Relaxed structures from a DFT study of the reaction O-H* + Si(nPr)Cl3 → O-Si(nPr)Cl2* + HCl (first ligand exchange) on α-cristobalite SiO2(101) with 4.9 single silanols per nm²

They can include metastable forms and reference structures, such as a clean host or a free molecule. Learned potentials proposed many of the starting structures, and made any amorphous part.

A slab (C3Cl3H23O64Si33), relaxed in r2SCAN+rVV10 with the first 40 atoms held:
126
Lattice="12.8567 0 0 -2.0524 12.6918 0 0 0 27.5" pbc="T T F"
H 7.08 2.814 6
H 3.353 5.987 6
H -0.375 9.16 6
H 8.755 12.333 6
H 1.73 0.184 6.474
H 10.859 3.357 6.474
H 7.132 6.53 6.474
H 3.405 9.703 6.474
O 5.86 1.102 7.332
O 2.133 4.275 7.332
O 11.262 7.448 7.332
O 7.535 10.621 7.332
Si 6.589 2.542 7.355
Si 2.862 5.715 7.355
Si -0.866 8.888 7.355
Si 8.264 12.061 7.355
Si 2.254 0.295 7.843
O 9.267 0.518 7.773
Si 11.383 3.467 7.843
O 5.539 3.691 7.773
Si 7.656 6.64 7.843
O 1.812 6.864 7.773
Si 3.929 9.813 7.843
O 10.941 10.037 7.773
O 0 2.816 7.898
O 9.129 5.989 7.898
O 5.402 9.162 7.898
O 1.675 12.335 7.898
Si 5.232 0.017 8.345
O 2.383 1.84 8.29
Si 1.505 3.19 8.345
O 11.512 5.013 8.29
Si 10.634 6.363 8.345
O 7.785 8.186 8.29
Si 6.907 9.536 8.345
O 4.058 11.358 8.29
O 7.806 2.577 8.414
O 4.078 5.75 8.414
O 0.351 8.923 8.414
O 9.481 12.096 8.414
Si 9.107 1.72 8.852
O 10.408 2.676 8.863
Si 5.378 4.892 8.853
O 6.68 5.847 8.864
Si 1.651 8.069 8.852
O 2.955 9.019 8.865
Si 10.775 11.238 8.851
O -0.773 12.187 8.866
O 5.264 0.628 9.837
O 1.539 3.826 9.825
O 10.669 6.996 9.828
O 6.918 10.168 9.828
O 10.529 10.671 10.343
O 8.926 1.153 10.352
O 5.181 4.322 10.353
O 1.452 7.522 10.36
O 0.132 2.095 11.212
O 9.205 5.314 11.215
Si 4.619 0.362 11.289
Si 0.878 3.533 11.262
Si 9.998 6.726 11.265
O 5.499 8.487 11.263
Si 6.272 9.914 11.28
O 1.77 11.64 11.257
O 3.59 1.566 11.618
O -0.175 4.707 11.606
O 8.981 7.926 11.613
O 5.248 11.107 11.638
Si 9.408 1.357 11.886
Si 5.66 4.506 11.889
Si 1.917 7.684 11.901
Si 11.047 10.83 11.868
O -0.337 10.189 11.993
O 10.883 0.745 12.117
O 7.138 3.905 12.114
O 3.398 7.089 12.125
O 9.528 2.921 12.278
O 5.761 6.067 12.299
O -1.671 12.382 12.296
O 5.772 0.375 12.418
Si 12.434 1.089 12.365
O 2.037 3.563 12.39
Si 8.68 4.29 12.363
O 11.154 6.711 12.398
Si 4.945 7.456 12.388
O 2.003 9.229 12.383
O 7.449 9.928 12.388
Si 1.173 10.619 12.364
Si -0.385 5.839 12.747
O 8.358 0.582 12.828
Si 3.356 2.695 12.754
O 4.622 3.699 12.832
O 0.89 6.829 12.812
Si 8.751 9.048 12.76
O 10.034 10.03 12.844
Si 5.065 12.239 12.793
O -0.198 1.815 13.811
O 8.88 5.003 13.818
O 1.301 11.423 13.773
O 5.105 8.135 13.862
H 0.701 1.758 14.166
O 3.013 1.978 14.175
H -0.443 4.176 14.235
H 9.765 4.933 14.198
O -0.68 5.111 14.176
H 6.006 8.203 14.204
O 8.398 8.326 14.175
H 3.37 1.09 14.303
H 8.713 7.424 14.301
H 4.671 10.642 14.307
O 4.946 11.562 14.256
H 1.392 10.914 14.587
H 2.592 6.957 14.77
H 4.612 5.42 14.981
Cl -0.26 8.667 15.345
H 1.604 5.905 15.763
C 2.313 6.74 15.806
H 3.651 4.305 15.948
C 4.293 5.187 15.999
Si 1.405 8.207 16.445
Cl 2.623 9.872 16.371
H 5.181 4.923 16.576
C 3.56 6.369 16.618
H 4.232 7.232 16.662
H 3.277 6.139 17.649
Cl 0.832 7.956 18.383

A slab (C3Cl3H23O64Si33), relaxed in r2SCAN+rVV10 with the first 40 atoms held:
126
Lattice="12.8567 0 0 -2.0524 12.6918 0 0 0 27.5" pbc="T T F"
H 7.08 2.814 6
H 3.353 5.987 6
H -0.375 9.16 6
H 8.755 12.333 6
H 1.73 0.184 6.474
H 10.859 3.357 6.474
H 7.132 6.53 6.474
H 3.405 9.703 6.474
O 5.86 1.102 7.332
O 2.133 4.275 7.332
O 11.262 7.448 7.332
O 7.535 10.621 7.332
Si 6.589 2.542 7.355
Si 2.862 5.715 7.355
Si -0.866 8.888 7.355
Si 8.264 12.061 7.355
Si 2.254 0.295 7.843
O 9.267 0.518 7.773
Si 11.383 3.467 7.843
O 5.539 3.691 7.773
Si 7.656 6.64 7.843
O 1.812 6.864 7.773
Si 3.929 9.813 7.843
O 10.941 10.037 7.773
O 0 2.816 7.898
O 9.129 5.989 7.898
O 5.402 9.162 7.898
O 1.675 12.335 7.898
Si 5.232 0.017 8.345
O 2.383 1.84 8.29
Si 1.505 3.19 8.345
O 11.512 5.013 8.29
Si 10.634 6.363 8.345
O 7.785 8.186 8.29
Si 6.907 9.536 8.345
O 4.058 11.358 8.29
O 7.806 2.577 8.414
O 4.078 5.75 8.414
O 0.351 8.923 8.414
O 9.481 12.096 8.414
Si 10.775 11.238 8.848
Si 9.107 1.72 8.852
O 10.408 2.676 8.863
Si 5.378 4.892 8.856
O 6.681 5.847 8.863
Si 1.65 8.067 8.856
O 2.954 9.019 8.864
O -0.774 12.187 8.866
O 5.263 0.63 9.837
O 1.53 3.827 9.826
O 10.67 7.005 9.821
O 6.927 10.173 9.825
O 10.526 10.663 10.336
O 8.929 1.154 10.354
O 5.188 4.329 10.36
O 1.449 7.523 10.366
O 0.125 2.117 11.236
O 9.209 5.321 11.209
O 5.482 8.497 11.237
Si 4.615 0.376 11.29
Si 0.876 3.553 11.27
Si 9.992 6.738 11.253
Si 6.263 9.918 11.269
O 1.751 11.663 11.261
O 3.6 1.592 11.615
O -0.166 4.737 11.618
O 8.966 7.937 11.585
O 5.247 11.121 11.616
Si 9.405 1.363 11.888
Si 5.661 4.527 11.899
Si 1.915 7.696 11.909
Si 11.039 10.827 11.859
O -0.346 10.188 11.999
O 10.882 0.757 12.13
O 7.14 3.929 12.133
O 3.395 7.1 12.125
O 9.52 2.927 12.276
O 5.763 6.09 12.297
O -1.68 12.381 12.284
O 5.768 0.381 12.42
Si 12.435 1.094 12.377
O 2.039 3.582 12.393
Si 8.687 4.304 12.366
O 11.148 6.747 12.384
Si 4.939 7.475 12.38
O 2.006 9.247 12.365
O 7.431 9.926 12.388
Si 1.165 10.627 12.361
Si -0.396 5.875 12.749
Si 8.737 9.046 12.742
O 8.354 0.583 12.829
Si 3.359 2.717 12.755
O 4.623 3.722 12.844
O 0.88 6.863 12.834
O 10.014 10.039 12.835
Si 5.061 12.239 12.783
O -0.177 1.775 13.839
O 8.914 5.024 13.814
O 5.125 8.187 13.835
O 1.289 11.43 13.77
H 0.741 1.768 14.147
O 3.002 1.99 14.169
H 9.814 4.969 14.166
O -0.763 5.173 14.173
H 6.023 8.19 14.192
O 8.396 8.304 14.15
H 4.772 10.582 14.247
O 4.931 11.532 14.232
H 3.385 1.116 14.315
H 8.71 7.398 14.26
H 8.663 12.002 14.333
H -0.367 4.316 14.363
H 1.316 10.955 14.608
H -1.761 11.697 15.051
Cl -0.694 8.68 15.321
C 8.418 11.987 15.396
H 7.372 11.689 15.488
H 9.231 10.028 15.737
H 10.566 0.318 15.769
C 10.806 11.475 16.086
C 9.336 11.035 16.15
Si -0.882 10.186 16.691
H -1.892 12.396 16.657
Cl 1.008 10.965 16.965
H 9.032 10.969 17.198
Cl -1.471 9.381 18.465

A slab (C3Cl3H23O64Si33), relaxed in r2SCAN+rVV10 with the first 40 atoms held:
126
Lattice="12.8567 0 0 -2.0524 12.6918 0 0 0 27.5" pbc="T T F"
H 7.08 2.814 6
H 3.353 5.987 6
H -0.375 9.16 6
H 8.755 12.333 6
H 1.73 0.184 6.474
H 10.859 3.357 6.474
H 7.132 6.53 6.474
H 3.405 9.703 6.474
O 5.86 1.102 7.332
O 2.133 4.275 7.332
O 11.262 7.448 7.332
O 7.535 10.621 7.332
Si 6.589 2.542 7.355
Si 2.862 5.715 7.355
Si -0.866 8.888 7.355
Si 8.264 12.061 7.355
Si 2.254 0.295 7.843
O 9.267 0.518 7.773
Si 11.383 3.467 7.843
O 5.539 3.691 7.773
Si 7.656 6.64 7.843
O 1.812 6.864 7.773
Si 3.929 9.813 7.843
O 10.941 10.037 7.773
O 0 2.816 7.898
O 9.129 5.989 7.898
O 5.402 9.162 7.898
O 1.675 12.335 7.898
Si 5.232 0.017 8.345
O 2.383 1.84 8.29
Si 1.505 3.19 8.345
O 11.512 5.013 8.29
Si 10.634 6.363 8.345
O 7.785 8.186 8.29
Si 6.907 9.536 8.345
O 4.058 11.358 8.29
O 7.806 2.577 8.414
O 4.078 5.75 8.414
O 0.351 8.923 8.414
O 9.481 12.096 8.414
Si 9.106 1.72 8.854
O 10.407 2.676 8.864
Si 5.377 4.892 8.856
O 6.681 5.847 8.863
Si 1.65 8.066 8.855
O 2.953 9.02 8.863
Si 10.779 11.238 8.853
O -0.775 12.193 8.864
O 5.243 0.652 9.827
O 1.518 3.84 9.818
O 10.648 7.003 9.824
O 6.936 10.174 9.822
O 10.579 10.664 10.35
O 8.926 1.15 10.357
O 5.185 4.332 10.361
O 1.455 7.506 10.359
O 0.045 2.188 11.229
O 9.163 5.364 11.243
O 5.444 8.532 11.233
Si 4.565 0.422 11.269
Si 0.831 3.605 11.252
Si 9.961 6.775 11.261
Si 6.241 9.943 11.253
O 1.715 11.703 11.258
O 3.561 1.644 11.593
O -0.186 4.816 11.577
O 8.952 7.993 11.583
O 5.232 11.168 11.552
Si 9.375 1.376 11.898
Si 5.634 4.549 11.904
Si 1.907 7.719 11.901
Si 11.039 10.885 11.888
O -0.35 10.274 12.144
O 10.847 0.786 12.188
O 7.105 3.946 12.17
O 3.381 7.119 12.158
O -1.698 12.454 12.247
O 9.475 2.944 12.265
O 5.747 6.117 12.281
O 2.021 9.284 12.287
O 5.727 0.434 12.397
Si 12.404 1.151 12.382
O 1.992 3.632 12.377
Si 8.653 4.327 12.388
O 11.115 6.79 12.395
Si 4.927 7.502 12.383
O 7.387 9.965 12.394
Si 1.192 10.665 12.397
Si 3.307 2.763 12.74
Si -0.418 5.924 12.739
Si 8.714 9.104 12.742
Si 5.002 12.263 12.725
O 8.314 0.586 12.834
O 4.577 3.76 12.843
O 0.85 6.923 12.835
O 9.977 10.109 12.834
O -0.177 1.84 13.832
O 8.896 5.014 13.847
O 5.158 8.216 13.833
O 1.384 11.358 13.857
H 0.742 1.809 14.141
O 2.911 2.038 14.143
O -0.769 5.181 14.146
O 4.714 11.499 14.131
H 9.806 4.967 14.175
H 6.057 8.162 14.188
O 8.368 8.368 14.152
H 4.976 10.574 14.217
H -0.399 4.304 14.297
H 8.735 7.49 14.303
H 2.262 11.315 14.257
H 3.329 1.197 14.358
H 10.218 2.008 14.923
H 8.511 0.134 15.566
C 10.112 2.377 15.944
H 7.971 2.577 15.856
H 10.323 3.448 15.942
Cl 5.289 1.06 16.157
H 10.881 1.889 16.546
C 8.719 2.092 16.49
C 8.437 0.586 16.559
H 9.181 0.086 17.191
Si 6.78 0.164 17.248
Cl 4.394 10.841 17.301
H 8.614 2.532 17.485
Cl 6.607 0.863 19.159

A slab (C3Cl3H23O64Si33), relaxed in r2SCAN+rVV10 with the first 40 atoms held:
126
Lattice="12.8567 0 0 -2.0524 12.6918 0 0 0 27.5" pbc="T T F"
H 7.08 2.814 6
H 3.353 5.987 6
H -0.375 9.16 6
H 8.755 12.333 6
H 1.73 0.184 6.474
H 10.859 3.357 6.474
H 7.132 6.53 6.474
H 3.405 9.703 6.474
O 5.86 1.102 7.332
O 2.133 4.275 7.332
O 11.262 7.448 7.332
O 7.535 10.621 7.332
Si 6.589 2.542 7.355
Si 2.862 5.715 7.355
Si -0.866 8.888 7.355
Si 8.264 12.061 7.355
Si 2.254 0.294 7.843
O 9.266 0.518 7.774
Si 11.383 3.467 7.843
O 5.539 3.691 7.774
Si 7.656 6.64 7.843
O 1.812 6.864 7.774
Si 3.929 9.813 7.843
O 10.942 10.037 7.774
O 0 2.816 7.898
O 9.129 5.989 7.898
O 5.402 9.162 7.898
O 1.675 12.335 7.898
Si 5.232 0.017 8.345
O 2.383 1.84 8.29
Si 1.505 3.19 8.345
O 11.512 5.013 8.29
Si 10.634 6.363 8.345
O 7.785 8.186 8.29
Si 6.907 9.536 8.345
O 4.058 11.358 8.29
O 7.806 2.577 8.414
O 4.078 5.75 8.414
O 0.351 8.923 8.414
O 9.48 12.096 8.414
Si 10.776 11.238 8.845
Si 9.108 1.72 8.852
O 10.409 2.677 8.863
Si 5.378 4.892 8.855
O 6.68 5.848 8.863
Si 1.649 8.066 8.855
O 2.954 9.019 8.865
O -0.774 12.189 8.867
O 5.264 0.637 9.833
O 1.521 3.817 9.832
O 10.667 7.013 9.818
O 6.92 10.172 9.828
O 10.536 10.654 10.33
O 8.939 1.152 10.354
O 5.193 4.326 10.358
O 1.445 7.511 10.359
O 9.215 5.323 11.2
Si 4.612 0.391 11.286
O 0.115 2.131 11.281
Si 0.877 3.561 11.285
Si 9.99 6.744 11.25
O 5.475 8.512 11.257
Si 6.261 9.929 11.278
O 1.751 11.677 11.26
O 3.6 1.609 11.609
O -0.151 4.759 11.63
O 8.954 7.932 11.592
O 5.253 11.139 11.625
Si 9.414 1.369 11.888
Si 5.672 4.531 11.894
Si 1.922 7.696 11.897
Si 11.051 10.823 11.85
O -0.336 10.18 12.009
O 10.88 0.745 12.148
O 7.15 3.93 12.129
O 3.395 7.082 12.111
O 9.537 2.934 12.265
O 5.774 6.096 12.281
O 2.03 9.254 12.324
Si 1.179 10.627 12.349
O -1.671 12.376 12.27
O 5.762 0.392 12.417
Si 12.435 1.082 12.401
O 2.048 3.595 12.4
Si 8.697 4.307 12.36
O 11.146 6.76 12.381
Si 4.934 7.471 12.383
O 7.435 9.932 12.392
Si 8.74 9.049 12.745
O 8.349 0.611 12.828
Si 3.368 2.728 12.758
O 4.634 3.732 12.842
Si -0.393 5.901 12.755
O 0.879 6.895 12.84
O 10.024 10.034 12.822
Si 5.061 12.263 12.785
O 8.924 5.029 13.807
O 1.327 11.399 13.774
O -0.191 1.713 13.885
O 5.085 8.153 13.853
H 0.717 1.682 14.217
O 3.025 2.005 14.174
H 9.826 4.983 14.155
O -0.766 5.214 14.184
H 8.681 7.396 14.25
H 5.981 8.237 14.201
O 8.43 8.324 14.17
O 4.964 11.584 14.248
H 3.411 1.135 14.333
H 4.557 10.715 14.311
H -0.322 4.395 14.424
H 1.088 10.916 14.575
H 8.136 12.158 14.574
H 10.407 11.119 14.976
C 7.916 12.061 15.639
H 7.401 11.108 15.781
H 9.272 0.164 15.907
C 10.165 11.018 16.04
H 9.7 10.03 16.143
Cl 0.104 9.482 16.156
H 11.724 0.407 16.329
C 9.194 12.124 16.464
Cl 1.977 0.047 16.705
Si -1.092 10.976 16.935
H 8.962 12.029 17.529
Cl -1.306 10.617 18.926

A slab (C3Cl2H22O64Si33), relaxed in r2SCAN+rVV10 with the first 40 atoms held:
124
Lattice="12.8567 0 0 -2.0524 12.6918 0 0 0 27.5" pbc="T T F"
H 7.08 2.814 6
H 3.353 5.987 6
H -0.375 9.16 6
H 8.755 12.333 6
H 1.73 0.184 6.474
H 10.859 3.357 6.474
H 7.132 6.53 6.474
H 3.405 9.703 6.474
O 5.86 1.102 7.332
O 2.133 4.275 7.332
O 11.262 7.448 7.332
O 7.535 10.621 7.332
Si 6.589 2.542 7.355
Si 2.862 5.715 7.355
Si -0.866 8.888 7.355
Si 8.264 12.061 7.355
Si 2.254 0.295 7.843
O 9.267 0.518 7.773
Si 11.383 3.467 7.843
O 5.539 3.691 7.773
Si 7.656 6.64 7.843
O 1.812 6.864 7.773
Si 3.929 9.813 7.843
O 10.941 10.037 7.773
O 0 2.816 7.898
O 9.129 5.989 7.898
O 5.402 9.162 7.898
O 1.675 12.335 7.898
Si 5.232 0.017 8.345
O 2.383 1.84 8.29
Si 1.505 3.19 8.345
O 11.512 5.013 8.29
Si 10.634 6.363 8.345
O 7.785 8.186 8.29
Si 6.907 9.536 8.345
O 4.058 11.358 8.29
O 7.806 2.577 8.414
O 4.078 5.75 8.414
O 0.351 8.923 8.414
O 9.481 12.096 8.414
Si 10.774 11.238 8.848
Si 9.109 1.721 8.85
O 10.408 2.679 8.863
Si 5.378 4.891 8.852
O 6.68 5.847 8.863
Si 1.651 8.063 8.852
O 2.95 9.023 8.865
O -0.773 12.186 8.867
O 5.242 0.624 9.845
O 1.53 3.84 9.818
O 10.678 7.014 9.819
O 6.909 10.188 9.82
O 5.197 4.303 10.346
O 1.467 7.479 10.348
O 10.523 10.667 10.339
O 8.95 1.151 10.351
O 0.161 2.12 11.245
O 9.226 5.344 11.214
Si 4.623 0.403 11.319
Si 0.888 3.567 11.266
Si 10.011 6.758 11.258
O 5.492 8.532 11.27
Si 6.27 9.953 11.28
O 1.754 11.692 11.328
O -0.166 4.74 11.618
O 8.99 7.958 11.596
O 3.617 1.62 11.67
O 5.263 11.156 11.651
Si 9.447 1.376 11.877
Si 5.703 4.527 11.87
Si 1.957 7.662 11.881
Si 11.052 10.83 11.856
O -0.337 10.168 11.974
O 10.917 0.756 12.125
O 7.175 3.908 12.1
O 3.435 7.07 12.113
O 9.577 2.945 12.242
O 5.828 6.095 12.217
O 2.044 9.228 12.278
Si 1.175 10.581 12.342
O -1.641 12.38 12.278
O 5.785 0.403 12.438
Si 12.47 1.092 12.381
O 2.063 3.631 12.372
Si 8.716 4.303 12.352
O 11.174 6.766 12.387
Si 4.979 7.46 12.378
O 7.466 9.975 12.366
Si -0.374 5.885 12.746
Si 8.748 9.075 12.743
O 8.387 0.63 12.829
Si 3.38 2.782 12.775
O 4.665 3.759 12.847
O 0.914 6.861 12.826
Si 5.095 12.288 12.809
O 10.047 10.041 12.853
O -0.15 1.768 13.845
O 8.922 4.999 13.814
O 1.252 11.194 13.844
O 5.162 8.081 13.864
O 8.36 8.348 14.146
H 0.765 1.771 14.162
O 2.969 2.159 14.218
H 9.814 4.929 14.18
O -0.725 5.193 14.18
H 6.068 8.193 14.181
H 8.711 7.464 14.304
O 5.028 11.657 14.289
H -0.336 4.33 14.362
H -0.765 8.822 14.378
H 4.521 10.857 14.461
H 3.544 1.537 14.679
Si 1.32 10.811 15.415
C -0.583 8.71 15.452
H 0.27 8.033 15.552
H 10.817 7.121 15.669
Cl 2.874 9.505 15.699
H -1.051 10.792 15.881
H 10.179 8.738 16.014
C 11.051 8.091 16.116
C -0.239 10.077 16.061
Cl 1.786 12.551 16.408
H -0.141 9.993 17.149
H 11.229 7.928 17.182

A slab (C3Cl2H22O64Si33), relaxed in r2SCAN+rVV10 with the first 40 atoms held:
124
Lattice="12.8567 0 0 -2.0524 12.6918 0 0 0 27.5" pbc="T T F"
H 7.08 2.814 6
H 3.353 5.987 6
H -0.375 9.16 6
H 8.755 12.333 6
H 1.73 0.184 6.474
H 10.859 3.357 6.474
H 7.132 6.53 6.474
H 3.405 9.703 6.474
O 5.86 1.102 7.332
O 2.133 4.275 7.332
O 11.262 7.448 7.332
O 7.535 10.621 7.332
Si 6.589 2.542 7.355
Si 2.862 5.715 7.355
Si -0.866 8.888 7.355
Si 8.264 12.061 7.355
Si 2.254 0.295 7.843
O 9.267 0.518 7.773
Si 11.383 3.467 7.843
O 5.539 3.691 7.773
Si 7.656 6.64 7.843
O 1.812 6.864 7.773
Si 3.929 9.813 7.843
O 10.941 10.037 7.773
O 0 2.816 7.898
O 9.129 5.989 7.898
O 5.402 9.162 7.898
O 1.675 12.335 7.898
Si 5.232 0.017 8.345
O 2.383 1.84 8.29
Si 1.505 3.19 8.345
O 11.512 5.013 8.29
Si 10.634 6.363 8.345
O 7.785 8.186 8.29
Si 6.907 9.536 8.345
O 4.058 11.358 8.29
O 7.806 2.577 8.414
O 4.078 5.75 8.414
O 0.351 8.923 8.414
O 9.481 12.096 8.414
Si 9.108 1.72 8.853
O 10.408 2.677 8.863
Si 5.378 4.893 8.853
O 6.681 5.847 8.863
Si 1.651 8.066 8.851
O 2.952 9.022 8.864
Si 10.776 11.238 8.852
O -0.773 12.187 8.866
O 5.231 0.627 9.845
O 1.525 3.835 9.818
O 10.667 7.006 9.822
O 6.942 10.174 9.822
O 10.539 10.669 10.345
O 8.93 1.157 10.356
O 5.189 4.33 10.357
O 1.464 7.496 10.352
O 0.123 2.116 11.23
O 9.208 5.325 11.211
O 5.455 8.521 11.222
Si 4.601 0.4 11.316
Si 0.862 3.558 11.255
Si 9.989 6.743 11.256
Si 6.259 9.93 11.255
O 1.737 11.684 11.308
O -0.195 4.735 11.591
O 8.963 7.941 11.59
O 5.255 11.148 11.578
O 3.604 1.62 11.678
Si 9.407 1.362 11.892
Si 5.671 4.546 11.889
Si 1.922 7.677 11.893
Si 11.032 10.838 11.877
O -0.356 10.189 12.04
O 10.883 0.758 12.133
O 7.141 3.931 12.13
O 3.404 7.094 12.146
O 9.519 2.927 12.28
O 5.79 6.114 12.264
O 2.009 9.236 12.321
O -1.676 12.391 12.293
O 5.77 0.391 12.431
Si 12.435 1.102 12.382
O 2.028 3.62 12.368
Si 8.687 4.305 12.366
O 11.144 6.748 12.39
Si 4.949 7.486 12.367
O 7.41 9.924 12.391
Si 1.163 10.609 12.37
Si -0.402 5.864 12.735
Si 8.725 9.052 12.747
O 8.355 0.579 12.831
Si 3.348 2.782 12.781
O 4.624 3.775 12.849
O 0.879 6.85 12.811
O 9.998 10.046 12.838
Si 5.059 12.237 12.768
O -0.189 1.812 13.831
O 8.906 5.026 13.815
O 5.167 8.191 13.826
O 1.299 11.28 13.833
H 0.704 1.744 14.198
O 2.941 2.172 14.226
H 9.8 4.96 14.179
O -0.733 5.146 14.159
H 6.071 8.154 14.172
O 8.372 8.307 14.151
H 5.028 10.523 14.191
O 4.879 11.476 14.185
H -0.401 4.249 14.286
H 8.689 7.403 14.261
H 3.554 1.621 14.731
H 0.773 8.395 14.805
H 2.822 7.021 15.23
H 3.042 9.5 15.449
Si 1.341 11.169 15.444
H 1.364 6.201 15.797
C 1.224 8.366 15.802
C 2.006 7.068 15.955
C 2.11 9.601 16.02
Cl 4.458 0.098 16.144
Cl -0.584 11.379 16.106
H 0.391 8.392 16.51
H 2.445 6.994 16.953
H 2.401 9.691 17.071

A slab (C3Cl2H22O64Si33), relaxed in r2SCAN+rVV10 with the first 40 atoms held:
124
Lattice="12.8567 0 0 -2.0524 12.6918 0 0 0 27.5" pbc="T T F"
H 7.08 2.814 6
H 3.353 5.987 6
H -0.375 9.16 6
H 8.755 12.333 6
H 1.73 0.184 6.474
H 10.859 3.357 6.474
H 7.132 6.53 6.474
H 3.405 9.703 6.474
O 5.86 1.102 7.332
O 2.133 4.275 7.332
O 11.262 7.448 7.332
O 7.535 10.621 7.332
Si 6.589 2.542 7.355
Si 2.862 5.715 7.355
Si -0.866 8.888 7.355
Si 8.264 12.061 7.355
Si 2.254 0.295 7.843
O 9.267 0.518 7.773
Si 11.383 3.467 7.843
O 5.539 3.691 7.773
Si 7.656 6.64 7.843
O 1.812 6.864 7.773
Si 3.929 9.813 7.843
O 10.941 10.037 7.773
O 0 2.816 7.898
O 9.129 5.989 7.898
O 5.402 9.162 7.898
O 1.675 12.335 7.898
Si 5.232 0.017 8.345
O 2.383 1.84 8.29
Si 1.505 3.19 8.345
O 11.512 5.013 8.29
Si 10.634 6.363 8.345
O 7.785 8.186 8.29
Si 6.907 9.536 8.345
O 4.058 11.358 8.29
O 7.806 2.577 8.414
O 4.078 5.75 8.414
O 0.351 8.923 8.414
O 9.481 12.096 8.414
Si 10.778 11.24 8.843
Si 9.108 1.719 8.853
O 10.408 2.677 8.863
Si 5.377 4.894 8.855
O 6.681 5.846 8.864
Si 1.647 8.064 8.852
O 2.951 9.019 8.865
O -0.772 12.191 8.865
O 5.245 0.629 9.844
O 1.535 3.838 9.818
O 10.647 7.005 9.825
O 6.954 10.154 9.83
O 1.425 7.497 10.347
O 10.557 10.667 10.333
O 8.944 1.14 10.352
O 5.182 4.335 10.358
O 0.117 2.135 11.221
Si 4.624 0.388 11.313
Si 0.872 3.568 11.257
O 9.227 5.34 11.265
Si 10.001 6.762 11.281
O 5.462 8.522 11.264
Si 6.294 9.911 11.276
O 1.782 11.662 11.307
O -0.163 4.752 11.609
O 8.983 7.962 11.634
O 5.298 11.145 11.579
O 3.612 1.592 11.683
Si 11.075 10.855 11.849
Si 9.433 1.358 11.883
Si 5.684 4.537 11.888
Si 1.937 7.652 11.875
O 3.411 7.029 12.031
O -0.32 10.189 12.016
O 10.906 0.743 12.135
O 7.15 3.904 12.092
O 9.542 2.923 12.251
O 5.793 6.095 12.296
O 2.056 9.212 12.304
O -1.618 12.412 12.253
O 5.796 0.385 12.431
Si 12.458 1.102 12.364
O 2.037 3.587 12.377
Si 8.689 4.289 12.381
O 11.184 6.776 12.383
Si 4.932 7.459 12.374
O 7.439 9.906 12.412
Si 1.205 10.577 12.353
Si 5.094 12.237 12.75
O 8.385 0.58 12.836
Si 3.367 2.765 12.776
O 4.645 3.746 12.847
Si -0.379 5.883 12.753
O 0.911 6.856 12.838
Si 8.785 9.087 12.789
O 10.038 10.108 12.828
O -0.159 1.784 13.829
O 1.32 11.243 13.828
O 8.825 4.929 13.864
O 5.135 8.064 13.863
H 4.955 8.997 14.032
H 0.762 1.819 14.128
O 4.938 11.365 14.114
O 2.979 2.145 14.231
H 9.715 5.092 14.198
O -0.727 5.17 14.173
H -0.421 4.266 14.302
O 8.692 8.439 14.266
H 7.999 7.792 14.426
H 3.646 1.666 14.737
H -1.318 10.185 14.84
H 4.582 11.791 14.9
Si 1.335 11.218 15.435
H 9.839 11.886 15.507
H -0.617 12.553 15.661
C -1.373 10.529 15.877
Cl 4.719 0.018 16.046
H 9.338 10.258 15.973
Cl 2.11 9.447 16.076
C -0.314 11.61 16.138
C 10.076 11.038 16.155
H -1.156 9.655 16.496
H 9.98 11.375 17.19
H -0.226 11.823 17.208
